Relaxed surfaces of GeSi11C12 (P3m1)

Miller indices refer to the conventional cell with roughly a = 6.1 Å, c = 15.0 Å. A slab's termination, or an adsorbate's site, needn't be the most stable one. Unless it was free, the lattice is the bulk crystal's, which may come from another functional.

A (10-10) slab (48 C, 4 Ge and 44 Si atoms), relaxed in r2SCAN+rVV10 with the first 36 atoms held:
96
Lattice="6.1236 0 0 0 15.0449 0 0 0 23.6216" pbc="T T F"
C 3.062 1.869 10.438
Ge 0 0.011 10.485
C 0 1.964 10.485
Si 0 5.025 10.485
Si 3.062 5.051 10.478
C 0 6.905 10.485
C 3.062 6.923 10.481
Si 0 10.034 10.485
Si 3.062 10.03 10.488
C 0 11.911 10.485
C 3.062 11.902 10.489
Si 3.062 15.034 10.474
Si 1.529 7.536 11.368
Si 4.594 7.536 11.368
C 1.529 9.415 11.368
C 4.594 9.415 11.368
Si 0 2.531 12.265
Ge 3.062 2.529 12.253
C 0 4.416 12.259
C 3.062 4.481 12.253
Si 0 12.521 12.259
Si 3.062 12.537 12.253
C 0 14.391 12.297
C 3.062 14.429 12.253
Si 1.525 5.051 13.141
Si 4.599 5.051 13.141
C 1.527 6.923 13.139
C 4.596 6.923 13.139
Si 1.533 10.03 13.136
Si 4.591 10.03 13.136
C 1.534 11.902 13.135
C 4.589 11.902 13.135
Si 1.521 15.034 13.143
Si 4.603 15.034 13.143
C 1.49 1.869 13.161
C 4.634 1.869 13.161
Ge 0 2.657 7.015
C 3.062 4.382 7.009
C 0 4.453 7.02
C 0 14.3 7.039
C 3.062 14.285 6.993
Si 0 12.581 7.122
Si 3.062 12.57 7.107
Si 3.062 2.668 7.165
Si 1.548 5.139 7.671
Si 4.576 5.139 7.671
C 1.531 11.719 7.664
C 4.593 11.719 7.664
Si 1.546 14.986 7.723
Si 4.578 14.986 7.723
C 1.56 1.819 7.769
C 4.563 1.819 7.769
C 1.536 6.983 7.869
C 4.588 6.983 7.869
Si 1.53 9.859 7.905
Si 4.594 9.859 7.905
Si 0 7.491 8.675
Si 3.062 7.506 8.677
C 0 9.371 8.744
C 3.062 9.38 8.742
C 1.574 14.392 9.547
C 4.549 14.392 9.547
Si 1.534 2.567 9.576
Si 4.59 2.567 9.576
C 1.535 4.441 9.589
C 4.589 4.441 9.589
Si 1.537 12.531 9.605
Si 4.587 12.531 9.605
Si 0 7.599 13.993
Si 3.062 7.583 14.005
C 0 9.426 14.03
C 3.062 9.42 14.032
C 1.524 4.348 14.943
C 4.6 4.348 14.943
C 1.5 14.361 14.924
C 4.624 14.361 14.924
Si 1.508 2.431 14.986
Si 4.616 2.431 14.986
Si 1.516 12.48 15
Si 4.608 12.48 15
Si 0 0.079 15.589
Si 0 5.047 15.577
C 3.062 1.906 15.746
Si 3.062 4.972 15.688
Ge 3.062 0.041 15.769
C 0 1.823 15.78
C 0 11.896 15.773
C 3.062 11.916 15.752
C 0 6.808 15.934
C 3.062 6.785 15.924
Si 0 10.111 15.924
Si 3.062 10.115 15.919
Si 1.539 7.641 16.518
Si 4.584 7.641 16.518
C 1.534 9.343 16.562
C 4.59 9.343 16.562

A (11-20) slab (96 C, 8 Ge and 88 Si atoms), relaxed in r2SCAN+rVV10:
192
Lattice="10.6063 0 0 0 15.0449 0 0 0 26.154" pbc="T T F"
C 4.418 11.856 6.829
C 4.396 1.805 6.867
C 2.664 4.35 6.945
C 4.437 6.887 6.861
C 2.627 14.314 6.877
Si 4.209 0.075 7.034
C 6.208 9.34 6.964
Si 2.832 2.625 7.074
Si 4.218 5.165 7.069
Si 6.009 7.633 7.136
Si 4.639 10.138 7.072
Si 2.843 12.599 7.083
C 1.745 1.831 8.331
Si 5.341 2.475 8.308
C 5.328 4.374 8.347
Si 1.665 5.136 8.305
C 7.178 6.827 8.336
Si 3.472 7.515 8.335
Si 7.192 10.11 8.328
C 1.668 11.804 8.3
Si 5.397 12.497 8.299
C 5.285 14.369 8.328
Si 1.694 14.995 8.309
C 1.765 6.952 8.445
C 3.542 9.393 8.377
C 7.095 11.916 8.44
Ge 7.033 0.08 8.535
C 7.058 1.913 8.498
C 10.585 4.455 8.495
C 8.848 9.366 8.534
C 0.014 14.356 8.544
Ge 0.031 2.644 8.557
Si 1.861 10.013 8.626
Si 6.965 5.062 8.675
Si 8.799 7.648 8.671
Si 0.048 12.628 8.665
C 4.38 1.881 9.876
Si 2.635 2.551 9.937
C 2.621 4.426 9.938
C 4.432 6.926 9.938
Si 0.935 7.506 9.945
C 4.428 11.914 9.931
Si 7.919 12.499 9.931
C 2.659 14.399 9.879
Si 4.41 15.042 9.927
C 9.686 1.849 10.024
Si 7.945 2.488 9.978
C 7.953 4.387 10.019
Si 9.723 5.033 9.979
Si 4.371 5.058 9.979
C 9.755 6.897 10.032
Si 6.181 7.569 10.022
C 0.897 9.395 10.022
C 6.229 9.419 9.965
Si 4.471 10.045 9.985
Si 9.73 10.01 9.982
C 9.7 11.869 10.02
Si 2.677 12.534 9.986
C 7.971 14.371 10.026
Si 9.708 15.011 9.981
Ge 1.758 0 11.496
C 1.759 1.958 11.496
Ge 5.285 2.514 11.491
Si 10.585 2.533 11.544
C 5.291 4.475 11.504
Si 1.76 5.027 11.505
C 1.777 6.906 11.54
C 7.098 6.914 11.526
Si 3.547 7.53 11.502
C 3.554 9.417 11.505
Si 7.091 10.037 11.518
C 1.76 11.916 11.513
C 7.072 11.909 11.538
Si 5.303 12.536 11.494
C 5.289 14.434 11.492
Si 7.072 15.037 11.538
C 7.115 1.871 11.551
C 10.582 4.415 11.553
Si 7.065 5.044 11.571
Si 8.866 7.554 11.569
C 8.868 9.425 11.564
Si 1.789 10.036 11.559
Si 10.582 12.529 11.562
C 10.539 14.396 11.558
C 4.42 11.906 13.044
C 4.389 1.87 13.101
C 9.692 1.87 13.053
Si 2.644 2.524 13.063
Si 7.947 2.524 13.091
C 2.643 4.411 13.063
C 7.946 4.411 13.091
Si 4.41 5.045 13.066
Si 9.713 5.045 13.088
C 4.433 6.918 13.053
C 9.736 6.918 13.101
Si 0.904 7.536 13.073
Si 6.207 7.536 13.081
C 0.906 9.417 13.087
C 6.21 9.417 13.067
Si 4.438 10.033 13.054
Si 9.741 10.033 13.1
C 9.723 11.906 13.11
Si 2.647 12.525 13.081
Si 7.95 12.525 13.073
C 2.658 14.395 13.101
C 7.962 14.395 13.053
Si 4.405 15.034 13.06
Si 9.708 15.034 13.094
C 1.812 1.871 14.603
Si 5.282 2.533 14.61
C 5.279 4.415 14.601
Si 1.761 5.044 14.583
Si 7.063 5.027 14.649
C 1.795 6.914 14.628
C 7.08 6.906 14.614
Si 3.563 7.554 14.585
C 3.565 9.425 14.59
C 8.858 9.417 14.649
Si 1.787 10.037 14.636
Si 7.092 10.036 14.595
C 1.769 11.909 14.616
C 7.064 11.916 14.641
Si 5.279 12.529 14.592
C 5.236 14.396 14.596
Si 1.769 15.037 14.616
Ge 7.062 0 14.658
C 7.063 1.958 14.658
Ge 10.588 2.514 14.663
C 10.594 4.475 14.65
Si 8.851 7.53 14.652
Si 0 12.536 14.66
C 10.592 14.434 14.662
C 4.383 1.849 16.13
C 2.65 4.387 16.135
C 4.452 6.897 16.122
Si 0.878 7.569 16.132
C 6.2 9.395 16.132
C 4.397 11.869 16.134
C 2.668 14.371 16.128
Si 2.642 2.488 16.176
Si 7.938 2.551 16.217
C 7.924 4.426 16.216
Si 4.42 5.033 16.175
Si 9.674 5.058 16.175
C 9.735 6.926 16.216
Si 6.238 7.506 16.209
C 0.926 9.419 16.189
Si 4.427 10.01 16.172
Si 9.774 10.045 16.169
C 9.731 11.914 16.223
Si 2.616 12.499 16.223
Si 7.98 12.534 16.168
Si 4.405 15.011 16.173
Si 9.713 15.042 16.227
C 9.683 1.881 16.278
C 7.962 14.399 16.275
Si 1.661 5.062 17.479
Si 3.496 7.648 17.483
Si 7.164 10.013 17.528
Si 5.352 12.628 17.489
Ge 1.73 0.08 17.619
Ge 5.334 2.644 17.597
C 3.545 9.366 17.62
C 5.317 14.356 17.61
C 1.754 1.913 17.656
C 5.282 4.455 17.659
C 7.068 6.952 17.709
C 1.792 11.916 17.714
C 7.048 1.831 17.823
Si 0.037 2.475 17.846
C 0.024 4.374 17.807
Si 6.969 5.136 17.849
C 1.875 6.827 17.818
Si 8.775 7.515 17.819
C 8.845 9.393 17.777
Si 1.889 10.11 17.826
C 10.588 14.369 17.826
Si 6.998 14.995 17.845
C 6.971 11.804 17.854
Si 0.093 12.497 17.855
Si 0.705 7.633 19.018
Si 9.512 0.075 19.12
Si 8.135 2.625 19.08
Si 9.521 5.165 19.085
Si 9.942 10.138 19.082
Si 8.147 12.599 19.071
C 7.967 4.35 19.209
C 0.905 9.34 19.19
C 9.699 1.805 19.287
C 9.74 6.887 19.293
C 9.721 11.856 19.325
C 7.93 14.314 19.277

A (10-10) slab (48 C, 4 Ge and 44 Si atoms), relaxed in r2SCAN+rVV10 with the first 37 atoms held:
96
Lattice="6.1236 0 0 0 15.0449 0 0 0 23.6464" pbc="T T F"
C 0 14.391 9.668
C 1.49 1.869 10.531
C 4.634 1.869 10.531
Si 1.525 5.051 10.511
Si 4.599 5.051 10.511
C 1.527 6.923 10.51
C 4.596 6.923 10.51
Si 1.533 10.03 10.506
Si 4.591 10.03 10.506
C 1.534 11.902 10.505
C 4.589 11.902 10.505
Si 1.521 15.034 10.513
Si 4.603 15.034 10.513
Si 0 7.549 11.391
Si 3.062 7.536 11.393
C 0 9.425 11.391
C 3.062 9.415 11.393
Si 1.521 2.531 12.269
Si 4.603 2.531 12.269
C 1.526 4.416 12.272
C 4.598 4.416 12.272
Si 1.526 12.521 12.272
Si 4.598 12.521 12.272
C 1.493 14.391 12.253
C 4.631 14.391 12.253
C 0 1.869 13.111
Si 0 15.034 13.147
Ge 3.062 0.011 13.159
C 3.062 1.964 13.159
Si 3.062 5.025 13.159
Si 0 5.051 13.152
C 0 6.923 13.155
C 3.062 6.905 13.159
Si 0 10.03 13.162
Si 3.062 10.034 13.159
C 0 11.902 13.163
C 3.062 11.911 13.159
C 1.536 4.413 7.031
C 4.588 4.413 7.031
C 1.573 14.256 7.007
C 4.551 14.256 7.007
Si 1.534 2.698 7.139
Si 4.589 2.698 7.139
Si 1.54 12.545 7.135
Si 4.584 12.545 7.135
C 3.062 1.82 7.673
Si 0 5.124 7.7
Si 3.062 5.158 7.673
C 0 11.722 7.7
C 3.062 11.685 7.682
Ge 0 15.003 7.735
Si 3.062 14.983 7.724
C 0 1.906 7.778
C 0 6.967 7.895
C 3.062 7.007 7.881
Si 3.062 9.82 7.918
Si 0 9.864 7.939
Si 1.525 7.496 8.7
Si 4.599 7.496 8.7
C 1.527 9.369 8.769
C 4.597 9.369 8.769
Si 0 2.563 9.624
Ge 3.062 2.567 9.597
C 0 4.435 9.623
C 3.062 4.514 9.604
Si 0 12.532 9.644
Si 3.062 12.545 9.628
C 3.062 14.43 9.595
Si 1.533 7.59 14.018
Si 4.591 7.59 14.018
C 1.532 9.422 14.052
C 4.591 9.422 14.052
Ge 0 2.434 15.026
Si 3.062 2.437 15.028
C 0 4.416 14.981
C 3.062 4.357 14.99
Si 0 12.486 15.022
Si 3.062 12.469 15.035
C 3.062 14.345 15.039
C 0 14.388 14.96
Si 1.534 0.066 15.651
Si 4.589 0.066 15.651
Si 1.538 5.058 15.653
Si 4.586 5.058 15.653
C 1.578 1.806 15.822
C 4.546 1.806 15.822
C 1.525 11.907 15.781
C 4.599 11.907 15.781
C 1.536 6.838 15.946
C 4.587 6.838 15.946
Si 1.527 10.122 15.945
Si 4.597 10.122 15.945
Si 0 7.663 16.542
Si 3.062 7.674 16.549
C 0 9.361 16.596
C 3.062 9.373 16.594

A (11-20) slab (144 C, 12 Ge and 132 Si atoms), relaxed in r2SCAN+rVV10 with the first 118 atoms held:
288
Lattice="10.6063 0 0 0 15.0449 0 0 0 32.2776" pbc="T T F"
C 7.977 14.391 13.039
C 4.395 1.869 13.118
Si 2.658 2.531 13.087
Si 7.961 2.531 13.067
C 2.654 4.416 13.082
C 7.958 4.416 13.072
Si 4.416 5.051 13.083
Si 9.719 5.051 13.071
C 4.417 6.923 13.081
C 9.72 6.923 13.073
Si 0.885 7.536 13.075
Si 6.188 7.536 13.079
C 0.885 9.415 13.076
C 6.188 9.415 13.078
Si 4.421 10.03 13.075
Si 9.724 10.03 13.079
C 4.421 11.902 13.074
C 9.724 11.902 13.08
Si 2.654 12.521 13.082
Si 7.958 12.521 13.072
C 2.674 14.391 13.115
Si 4.414 15.034 13.087
Si 9.717 15.034 13.067
Ge 7.071 0.011 14.608
C 1.815 1.869 14.608
C 7.071 1.964 14.608
Ge 0 2.529 14.608
Si 5.291 2.531 14.608
C 5.297 4.416 14.608
C 0 4.481 14.608
Si 7.071 5.025 14.608
Si 1.775 5.051 14.608
C 1.772 6.923 14.608
C 7.071 6.905 14.608
Si 3.535 7.549 14.608
Si 8.837 7.536 14.608
C 3.535 9.425 14.608
C 8.837 9.415 14.608
Si 1.765 10.03 14.608
Si 7.071 10.034 14.608
C 1.764 11.902 14.608
C 7.071 11.911 14.608
Si 0 12.537 14.608
Si 5.297 12.521 14.608
C 0 14.429 14.608
C 5.259 14.391 14.608
Si 1.779 15.034 14.608
C 4.395 1.869 16.097
Si 2.658 2.531 16.128
Si 7.961 2.531 16.149
C 2.654 4.416 16.134
C 7.958 4.416 16.144
Si 4.416 5.051 16.133
Si 9.719 5.051 16.145
C 4.417 6.923 16.135
C 9.72 6.923 16.143
Si 0.885 7.536 16.14
Si 6.188 7.536 16.137
C 0.885 9.415 16.14
C 6.188 9.415 16.137
Si 4.421 10.03 16.141
Si 9.724 10.03 16.137
C 4.421 11.902 16.142
C 9.724 11.902 16.135
Si 2.654 12.521 16.134
Si 7.958 12.521 16.144
C 2.674 14.391 16.101
Si 4.414 15.034 16.129
Si 9.717 15.034 16.149
C 9.699 1.869 16.18
C 7.977 14.391 16.177
Ge 1.768 0.011 17.67
C 7.119 1.869 17.67
C 1.768 1.964 17.67
Ge 5.303 2.529 17.67
Si 10.594 2.531 17.67
C 10.601 4.416 17.67
C 5.303 4.481 17.67
Si 1.768 5.025 17.67
Si 7.078 5.051 17.67
C 1.768 6.905 17.67
C 7.075 6.923 17.67
Si 3.534 7.536 17.67
Si 8.839 7.549 17.67
C 3.534 9.415 17.67
C 8.839 9.425 17.67
Si 1.768 10.034 17.67
Si 7.068 10.03 17.67
C 1.768 11.911 17.67
C 7.067 11.902 17.67
Si 5.303 12.537 17.67
Si 10.601 12.521 17.67
C 5.303 14.429 17.67
C 10.562 14.391 17.67
Si 7.082 15.034 17.67
C 9.699 1.869 19.159
Si 2.658 2.531 19.211
Si 7.961 2.531 19.19
C 2.654 4.416 19.206
C 7.958 4.416 19.196
Si 4.416 5.051 19.207
Si 9.719 5.051 19.194
C 4.417 6.923 19.204
C 9.72 6.923 19.197
Si 0.885 7.536 19.199
Si 6.188 7.536 19.202
C 0.885 9.415 19.199
C 6.188 9.415 19.202
Si 4.421 10.03 19.198
Si 9.724 10.03 19.203
C 4.421 11.902 19.197
C 9.724 11.902 19.204
Si 2.654 12.521 19.206
Si 7.958 12.521 19.196
C 2.674 14.391 19.239
C 7.977 14.391 19.162
Si 4.414 15.034 19.211
Si 9.717 15.034 19.191
C 4.417 11.856 6.834
C 4.4 1.803 6.868
C 2.665 4.347 6.945
C 4.43 6.887 6.866
C 2.631 14.313 6.877
Si 4.212 0.073 7.039
C 6.202 9.339 6.961
Si 2.837 2.623 7.078
Si 4.216 5.164 7.074
Si 6.002 7.633 7.136
Si 4.634 10.137 7.077
Si 2.844 12.598 7.085
C 1.752 1.83 8.336
Si 5.343 2.473 8.31
Si 1.667 5.135 8.304
C 7.172 6.827 8.334
Si 3.469 7.514 8.342
Si 7.186 10.109 8.325
C 1.669 11.802 8.299
Si 5.395 12.496 8.305
C 5.285 14.367 8.335
Si 1.7 14.994 8.31
C 5.326 4.373 8.351
C 1.762 6.951 8.445
C 3.54 9.392 8.385
C 7.093 11.914 8.436
Ge 7.035 0.079 8.527
C 7.062 1.912 8.486
Ge 0.037 2.645 8.545
C 10.586 4.455 8.481
C 8.843 9.366 8.52
C 0.018 14.356 8.529
Si 1.856 10.01 8.623
Si 6.963 5.062 8.669
Si 8.794 7.648 8.658
Si 0.049 12.628 8.651
C 4.386 1.88 9.881
Si 2.642 2.551 9.944
C 2.622 4.425 9.942
C 4.424 6.926 9.948
Si 0.93 7.504 9.945
C 4.428 11.913 9.941
Si 7.916 12.497 9.926
C 2.663 14.398 9.882
Si 4.415 15.04 9.936
C 9.692 1.849 10.008
Si 7.949 2.487 9.964
C 7.955 4.386 10.009
Si 9.727 5.033 9.967
Si 4.369 5.058 9.987
C 9.749 6.896 10.018
Si 6.17 7.57 10.022
C 0.889 9.394 10.018
C 6.221 9.418 9.965
Si 4.465 10.044 9.994
Si 9.722 10.01 9.969
C 9.7 11.869 10.005
Si 2.68 12.534 9.988
C 7.976 14.369 10.016
Si 9.714 15.011 9.965
Ge 1.771 0 11.502
C 7.121 1.872 11.536
C 1.772 1.961 11.509
Ge 5.286 2.51 11.499
Si 10.596 2.535 11.524
C 10.586 4.416 11.537
C 5.292 4.476 11.515
Si 1.767 5.025 11.515
C 1.767 6.907 11.541
C 7.087 6.914 11.525
Si 3.537 7.527 11.516
Si 8.854 7.557 11.548
C 3.545 9.417 11.518
C 8.855 9.425 11.546
Si 7.075 10.037 11.522
C 1.762 11.915 11.515
C 7.073 11.909 11.535
Si 5.303 12.532 11.509
Si 10.584 12.53 11.54
C 5.293 14.434 11.508
C 10.549 14.397 11.537
Si 7.079 15.035 11.527
Si 7.065 5.045 11.558
Si 1.78 10.034 11.553
C 9.7 1.87 13.023
C 4.397 1.87 19.255
C 1.818 1.872 20.741
C 5.283 4.416 20.74
Si 1.762 5.045 20.72
C 7.07 6.907 20.736
Si 3.551 7.557 20.73
C 3.552 9.425 20.732
Si 7.083 10.034 20.725
C 1.77 11.909 20.742
Si 5.281 12.53 20.737
C 5.245 14.397 20.74
Ge 7.075 0 20.775
C 7.075 1.961 20.768
Si 5.293 2.535 20.753
Ge 10.59 2.51 20.779
C 10.595 4.476 20.763
Si 7.07 5.025 20.763
C 1.784 6.914 20.753
Si 8.84 7.527 20.761
C 8.848 9.417 20.76
Si 1.772 10.037 20.755
C 7.065 11.915 20.763
Si 0 12.532 20.769
C 10.596 14.434 20.77
Si 1.776 15.035 20.75
C 4.389 1.849 22.27
Si 2.646 2.487 22.313
Si 7.945 2.551 22.334
C 2.652 4.386 22.268
C 7.925 4.425 22.336
Si 4.423 5.033 22.311
Si 9.672 5.058 22.291
C 4.446 6.896 22.26
C 9.728 6.926 22.329
Si 6.234 7.504 22.333
Si 0.867 7.57 22.255
C 0.918 9.418 22.312
C 6.192 9.394 22.259
Si 4.419 10.01 22.309
Si 9.768 10.044 22.283
C 4.397 11.869 22.273
C 9.732 11.913 22.337
Si 7.983 12.534 22.289
C 2.673 14.369 22.262
Si 4.411 15.011 22.312
Si 9.718 15.04 22.341
C 9.689 1.88 22.397
Si 2.613 12.497 22.351
C 7.966 14.398 22.395
Si 1.659 5.062 23.608
Si 3.491 7.648 23.62
Si 5.352 12.628 23.627
Ge 5.34 2.645 23.733
Si 7.16 10.01 23.655
C 5.321 14.356 23.749
Ge 1.732 0.079 23.751
C 1.759 1.912 23.792
C 5.283 4.455 23.796
C 7.066 6.951 23.833
C 3.54 9.366 23.758
C 1.79 11.914 23.841
C 7.055 1.83 23.941
C 0.023 4.373 23.926
C 1.869 6.827 23.944
Si 8.772 7.514 23.936
C 8.843 9.392 23.893
C 10.588 14.367 23.942
Si 0.04 2.473 23.968
Si 6.971 5.135 23.974
Si 1.883 10.109 23.953
C 6.972 11.802 23.978
Si 0.092 12.496 23.973
Si 7.003 14.994 23.968
Si 0.699 7.633 25.142
Si 9.516 0.073 25.239
Si 8.14 2.623 25.2
Si 9.519 5.164 25.204
Si 9.938 10.137 25.2
Si 8.147 12.598 25.193
C 7.969 4.347 25.333
C 0.899 9.339 25.317
C 9.703 1.803 25.409
C 9.734 6.887 25.412
C 9.721 11.856 25.443
C 7.934 14.313 25.401
